Relaxed surfaces of Ta6Pb4O19 (I23)

Miller indices refer to the conventional cell with roughly a = 9.7 Å. A slab's termination, or an adsorbate's site, needn't be the most stable one. Unless it was free, the lattice is the bulk crystal's, which may come from another functional.

A (211) slab (57 O, 12 Pb and 18 Ta atoms), relaxed in r2SCAN with the first 30 atoms held:
87
Lattice="8.217 0 0 0 13.4183 0 0 0 27.371" pbc="T T F"
Pb 7.418 6.709 12.058
O 7.478 1.927 12.174
O 4.739 7.043 12.215
O 4.724 2.432 12.268
O 4.724 10.987 12.268
Ta 4.589 8.975 12.363
Pb 1.94 1.957 12.542
Pb 1.94 11.462 12.542
O 1.985 6.709 12.606
O 7.478 11.158 12.752
Ta 6.367 3.355 12.992
Ta 3.628 5.62 13.043
O 7.964 4.401 13.356
O 0.292 8.684 13.548
O 3.031 9.183 13.507
O 2.739 0 13.672
Pb 5.136 0 13.672
O 5.225 4.782 13.767
O 2.486 4.235 13.892
O 5.77 8.97 13.96
Ta 1.85 7.798 14.3
Ta 7.328 10.064 14.351
O 6.177 2.308 14.619
O 3.493 6.709 14.737
Ta 0.889 4.443 14.98
O 0.754 2.432 15.076
O 0.699 6.375 15.072
O 0.754 10.987 15.076
O 6.177 11.444 15.197
Pb 1.94 0 15.931
O 0.81 11.555 7.379
O 1.729 0.857 7.871
O 2.677 9.459 8.05
Pb 0.369 9.581 8.042
O 1.814 4.15 8.092
O 7.391 0.088 8.714
Ta 1.661 2.51 8.836
Pb 7.24 4.79 8.788
Ta 0.895 12.775 8.774
O 4.733 4.609 8.978
O 5.337 10.803 9.344
Ta 3.526 10.342 9.406
O 8.207 2.755 9.598
Pb 2.432 6.14 9.634
O 5.712 2.03 9.69
O 2.487 11.846 9.733
O 8.088 11.052 9.922
O 2.954 2.41 10.146
O 0.206 6.158 10.065
Ta 7.158 1.04 10.443
Ta 4.656 3.466 10.403
O 0.85 0.394 10.579
O 3.34 9.092 10.768
Ta 6.513 11.025 11.002
O 6.217 12.971 11.136
O 6.236 4.343 11.217
O 6.259 9.118 11.247
O 3.344 4.761 11.322
O 1.952 8.729 15.957
O 4.513 13.246 16.136
O 7.474 9.139 16.157
Pb 4.36 9.203 16.186
O 7.372 0.419 16.326
Ta 7.195 2.342 16.326
O 7.624 4.307 16.299
O 2.223 4.502 16.559
Pb 4.364 5.625 16.589
Ta 6.11 12.45 16.861
Ta 0.728 10.172 16.965
O 2.4 11.26 17.321
O 5.725 2.356 17.535
Pb 8.097 6.942 17.47
O 7.771 11.469 17.58
O 5.083 10.872 17.668
O 4.05 7.527 17.764
O 0.357 2.399 17.85
Ta 1.57 3.765 18.174
O 0.971 8.845 18.38
Ta 3.694 11.818 18.63
O 5.438 13.115 18.632
O 3.16 3.032 18.801
O 3.028 0.189 18.933
Ta 4.518 1.529 18.902
O 0.978 5.326 18.933
Pb 2.87 8.28 19.563
O 3.342 10.582 19.898
O 5.117 1.837 20.478

A (100) slab (57 O, 12 Pb and 18 Ta atoms), relaxed in r2SCAN with the first 39 atoms held:
87
Lattice="9.4882 0 0 0 9.4882 0 0 0 29.9056" pbc="T T F"
Ta 0 4.744 11.749
O 1.985 4.71 11.722
O 7.503 4.778 11.722
O 4.71 1.513 12.194
O 4.778 7.975 12.194
O 9.454 3.231 12.967
O 0.034 6.258 12.967
Ta 4.744 0 13.413
O 6.729 0.034 13.439
O 2.759 9.454 13.439
O 0 0 13.648
Pb 6.128 3.36 13.569
Pb 3.36 6.128 13.569
O 1.513 1.985 14.919
O 7.975 7.503 14.919
Ta 1.54 0 14.953
Ta 7.948 0 14.953
O 4.744 1.305 14.953
O 7.975 1.985 14.987
Ta 0 3.204 14.953
O 1.305 4.744 14.953
O 4.744 4.744 14.953
O 8.183 4.744 14.953
Ta 0 6.284 14.953
O 1.513 7.503 14.987
O 4.744 8.183 14.953
O 0 0 16.258
Pb 3.36 3.36 16.336
Pb 6.128 6.128 16.336
O 2.759 0.034 16.466
Ta 4.744 0 16.493
O 6.729 9.454 16.466
O 0.034 3.231 16.938
O 9.454 6.258 16.938
O 4.778 1.513 17.712
O 4.71 7.975 17.712
Ta 0 4.744 18.157
O 7.503 4.71 18.183
O 1.985 4.778 18.183
O 9.424 3.204 7.422
O 0.064 6.284 7.422
Ta 0 4.744 8.403
O 7.574 4.66 8.834
O 1.914 4.828 8.834
Pb 8.288 1.813 8.871
Pb 1.201 7.676 8.871
O 4.744 4.744 8.995
O 5.969 0.011 9.937
O 3.519 9.477 9.937
O 3.294 2.68 9.999
O 6.186 2.734 10.049
O 3.303 6.754 10.049
O 6.194 6.809 9.999
Ta 3.214 4.643 10.149
Ta 6.274 4.845 10.149
O 0 0 10.3
Ta 4.777 1.522 10.331
O 0.001 3.347 10.262
O 9.487 6.141 10.262
Ta 4.711 7.966 10.331
Pb 1.226 1.46 11.52
Pb 8.262 8.028 11.52
O 4.744 4.744 11.577
O 4.744 4.744 18.328
Pb 8.262 1.46 18.386
Pb 1.226 8.028 18.386
O 0 0 19.605
Ta 4.711 1.522 19.575
O 9.487 3.347 19.643
O 0.001 6.141 19.643
Ta 4.777 7.966 19.575
Ta 6.274 4.643 19.756
Ta 3.214 4.845 19.756
O 3.303 2.734 19.856
O 6.194 2.68 19.907
O 3.294 6.809 19.907
O 6.186 6.754 19.856
O 3.519 0.011 19.969
O 5.969 9.477 19.969
O 4.744 4.744 20.911
Pb 1.201 1.813 21.034
Pb 8.288 7.676 21.034
O 1.914 4.66 21.072
O 7.574 4.828 21.072
Ta 0 4.744 21.502
O 0.064 3.204 22.484
O 9.424 6.284 22.484

A (211) slab (57 O, 12 Pb and 18 Ta atoms), relaxed in r2SCAN with the first 34 atoms held:
87
Lattice="8.217 0 0 0 13.4183 0 0 0 26.4042" pbc="T T F"
Pb 7.418 6.709 11.207
O 7.478 1.927 11.324
O 4.724 2.432 11.417
O 4.739 7.043 11.365
O 4.724 10.987 11.417
Ta 4.589 8.975 11.513
Pb 1.94 1.957 11.691
Pb 1.94 11.462 11.691
O 1.985 6.709 11.755
O 7.478 11.158 11.901
Ta 6.367 3.355 12.142
Ta 3.628 5.62 12.193
O 7.964 4.401 12.505
O 0.292 8.684 12.698
O 3.031 9.183 12.656
O 2.739 0 12.821
Pb 5.136 0 12.821
O 5.225 4.782 12.917
O 2.486 4.235 13.042
O 5.77 8.97 13.109
Ta 1.85 7.798 13.45
Ta 7.328 10.064 13.501
O 6.177 2.308 13.769
O 3.493 6.709 13.887
Ta 0.889 4.443 14.129
O 0.754 2.432 14.225
O 0.699 6.375 14.222
O 0.754 10.987 14.225
O 6.177 11.444 14.347
Pb 1.94 0 15.081
O 7.478 0.334 15.239
O 2 8.636 15.197
O 7.463 4.278 15.291
O 7.463 9.141 15.291
O 1.57 3.603 6.656
O 1.636 0.474 7.154
O 4.865 8.71 7.312
O 2.085 8.503 7.673
Ta 1.565 2.266 7.802
O 2.39 11.245 7.815
Pb 7.078 4.716 7.949
Pb 7.044 8.827 8.016
O 4.762 4.659 8.102
Ta 3.508 9.643 8.136
O 7.57 0.099 8.252
Ta 1.059 12.471 8.396
O 5.503 2.026 8.706
Pb 2.067 6.573 8.72
O 5.109 10.972 8.722
O 0.019 2.621 8.819
O 7.95 6.672 8.944
O 2.902 2.49 9.089
O 7.983 11.119 9.091
Ta 4.495 3.568 9.544
Ta 6.895 1.231 9.565
O 3.419 9.071 9.925
O 1.599 13.188 9.97
Ta 6.27 11.21 10.159
O 6.256 4.27 10.272
O 6.26 9.135 10.306
O 3.328 4.736 10.512
O 6.092 13.13 10.459
Pb 4.466 8.951 15.32
Ta 7.352 2.329 15.509
O 4.356 0.051 15.645
O 2.147 4.438 15.699
Pb 4.435 5.277 16.004
Ta 0.805 9.858 16.128
Ta 6.591 12.29 16.127
O 2.452 11.006 16.524
O 5.717 2.384 16.597
Pb 7.821 6.573 16.681
O 0.381 2.47 16.935
O 4.201 7.354 16.902
O 5.284 10.893 16.941
O 8.046 11.417 16.851
Ta 4.525 1.007 17.213
Ta 1.867 3.808 17.44
O 2.986 2.067 17.454
O 0.858 8.564 17.511
O 6.161 13.382 17.615
Ta 3.715 11.226 17.884
O 3.413 4.655 18.021
O 0.681 5.162 18.006
O 3.71 13.005 18.459
Pb 2.82 7.594 18.621
O 3.44 9.844 19.022

A (110) slab (38 O, 8 Pb and 12 Ta atoms), relaxed in r2SCAN with the first 25 atoms held:
58
Lattice="8.217 0 0 -2.739 7.747 0 0 0 28.3663" pbc="T T F"
Ta 6.367 1.308 11.691
O -0.739 2.954 11.685
O 2.486 7.431 11.733
O 7.964 0.22 11.899
O 4.724 2.47 11.856
O 0.754 5.277 11.856
Ta -0.889 4.553 12.779
Ta 0.889 7.068 12.779
O 6.232 1.404 13.702
O 3.031 3.709 13.66
O -0.754 6.343 13.702
O 3.438 0.947 13.825
Ta 4.589 2.565 13.868
O 5.77 4.162 13.874
O 0.292 3.75 14.159
O 2 6.249 14.207
Pb 4.679 6.617 14.177
Ta 1.85 4.502 15.045
O 4.739 2.417 15.8
O 0 0 16.134
Pb 2.397 0 16.134
Pb -0.799 2.259 16.134
O 1.985 2.808 16.134
O 3.493 4.939 16.134
O 0.699 5.274 16.468
O 7.107 0.753 6.85
Ta 7.359 0.553 8.56
O 4.789 6.532 9.245
O 0.847 0.941 9.287
O -0.597 6.001 9.302
O 6.106 1.428 9.713
Pb 4.947 3.97 9.749
Pb 1.74 6.012 9.657
O 2.77 4.087 10.068
Ta -1.672 6.981 10.378
O 2.52 0.066 11.335
O 6.082 5.382 11.457
Pb 1.888 2.667 11.551
Ta 3.716 3.322 17.206
O 3.345 1.479 18.088
Pb 4.502 6.832 18.183
O 5.173 3.7 18.263
O -0.361 3.488 18.38
Ta 0.858 4.982 18.378
O -0.794 6.322 18.436
O 1.976 6.711 18.627
O 6.214 1.171 18.678
O 2.424 3.937 18.653
Ta 4.38 0.695 19.397
Ta 6.488 2.962 19.821
O -2.604 7.373 20.241
O 0.656 5.122 20.342
Ta -1.074 6.43 20.268
O 3.024 0.063 20.645
O 4.935 2.092 20.624
O 6.29 4.702 20.609
O -0.334 2.413 20.889
Pb 1.679 3.217 21.014

A (310) slab (76 O, 16 Pb and 24 Ta atoms), relaxed in r2SCAN with the first 45 atoms held:
116
Lattice="9.4882 0 0 -4.7441 15.0021 0 0 0 27.5148" pbc="T T F"
Pb 3.36 11.127 11.439
Ta 0 2.513 11.649
Ta 3.204 7.501 11.689
Ta 6.284 7.501 11.689
Ta 0 12.489 11.728
Pb 3.36 3.876 11.939
O 4.744 8.739 12.101
O -1.985 8.948 12.135
O 1.985 8.926 12.199
Ta 0 8.962 12.176
O 0.034 4.405 12.252
Pb -3.36 13.752 12.314
O -0.034 14.364 12.381
O 1.513 2.096 12.795
O 7.975 2.16 12.816
O 0 7.088 12.927
O -1.305 12.002 13.189
O 1.305 12.002 13.189
O 4.744 12.002 13.189
O 4.744 1.913 13.451
O 3.231 6.841 13.561
O 6.258 6.905 13.583
O -0.034 9.64 13.997
O 4.778 4.596 14.126
Pb 6.128 10.251 14.064
Ta 4.744 0.039 14.202
O 2.759 0.054 14.243
O 6.729 0.075 14.178
O 0 0.262 14.276
Pb -1.384 5.126 14.439
Ta 0 11.515 14.65
Ta 1.54 1.5 14.689
Ta 7.948 1.5 14.689
Ta 4.744 6.488 14.729
Pb 3.36 12.877 14.939
O 0 2.738 15.102
O 2.759 2.947 15.135
O 6.729 2.925 15.2
Ta 4.744 2.961 15.176
Pb 1.384 7.751 15.314
O 0.034 13.407 15.252
O 4.71 8.363 15.381
O 1.513 11.097 15.795
O -1.513 11.162 15.817
O 4.744 1.087 15.927
O 4.711 13.688 7.404
O 1.327 3.712 7.541
O 7.746 4.017 7.62
O 4.788 10.006 7.696
O 4.871 6.845 7.813
O -2.733 12.025 7.827
O 2.745 11.968 7.849
O -0.143 1.567 8.116
Ta 4.762 11.947 8.061
O -0.028 14.293 8.137
Pb 2.782 2.387 8.545
Ta -0.241 3.601 8.544
O -0.057 11.858 8.501
Ta 1.485 13.1 8.648
Ta 4.766 8.378 8.704
Ta -1.575 13.258 8.673
O 2.696 14.583 8.896
O -2.83 14.685 8.855
Pb -0.911 9.533 9.049
Ta 4.61 14.994 8.95
Pb 6.138 4.888 9.145
O -0.085 5.308 9.45
O 3.284 8.423 9.837
O 6.334 8.427 9.763
O 4.773 12.361 9.835
O 1.311 2.921 10.187
O 8.155 2.908 10.215
O 4.798 3.199 10.289
O -0.014 7.966 10.454
O 1.532 12.795 10.517
O -1.523 12.907 10.523
O -0.019 0.481 10.806
O 1.989 6.131 11.124
O 7.495 6.136 11.127
O 4.753 6.402 11.063
O -0.068 10.607 11.055
Pb 6.186 1.601 11.168
Ta 0.032 6.011 11.183
O -0.035 6.039 16.013
O 6.18 6.023 16.081
O 3.521 6.094 16.21
O 4.817 11.05 16.178
O 1.482 0.919 16.52
O 8.035 0.873 16.513
O 4.624 3.598 16.94
Pb 1.35 4.065 17.115
O 0.041 9.231 17.109
Ta 4.695 8.791 17.352
O -2.735 9.014 17.383
O 2.708 9.03 17.433
O 4.767 13.65 17.416
Ta -1.479 10.402 17.532
Ta 1.574 10.529 17.592
Pb -1.385 14.58 17.71
Pb -1.864 6.442 17.781
Ta 4.893 11.859 17.827
Ta 4.514 5.304 17.867
Ta 0.183 0.735 18.091
Pb 6.612 1.937 18.098
O 0.005 2.581 18.246
O 2.835 11.812 18.226
O 4.787 7.289 18.328
O -2.701 11.72 18.269
O 0.042 11.2 18.574
O 6.151 4.991 18.727
O 4.738 10.102 18.723
O 5.3 0.122 18.774
O 3.074 4.89 18.84
O 1.653 0.257 19.088
O 8.135 0.332 19.226
Pb 1.906 13.892 19.856
